Relaxed crystal structures

Lu3TaO7 (C2221), relaxed in HSE06:
{"group": "C222_1", "cell": {"a": 7.465, "b": 10.346, "c": 7.315}, "sites": [["Lu", "4a", 0.0408, 0, 0], ["Lu", "8c", 0.2325, 0.267, 0.7593], ["Ta", "4a", 0.5025, 0, 0], ["O", "4b", 0, 0.1287, 0.25], ["O", "4b", 0, 0.5713, 0.25], ["O", "4b", 0, 0.8592, 0.25], ["O", "8c", 0.1772, 0.3697, 0.047], ["O", "8c", 0.207, 0.3767, 0.4757]]}

Lu3TaO7 (C2221), relaxed in PBE0:
{"group": "C222_1", "cell": {"a": 7.463, "b": 10.347, "c": 7.316}, "sites": [["Lu", "4a", 0.0404, 0, 0], ["Lu", "8c", 0.2325, 0.267, 0.7592], ["Ta", "4a", 0.5025, 0, 0], ["O", "4b", 0, 0.1288, 0.25], ["O", "4b", 0, 0.5713, 0.25], ["O", "4b", 0, 0.8593, 0.25], ["O", "8c", 0.1775, 0.3698, 0.0468], ["O", "8c", 0.2069, 0.3767, 0.4756]]}
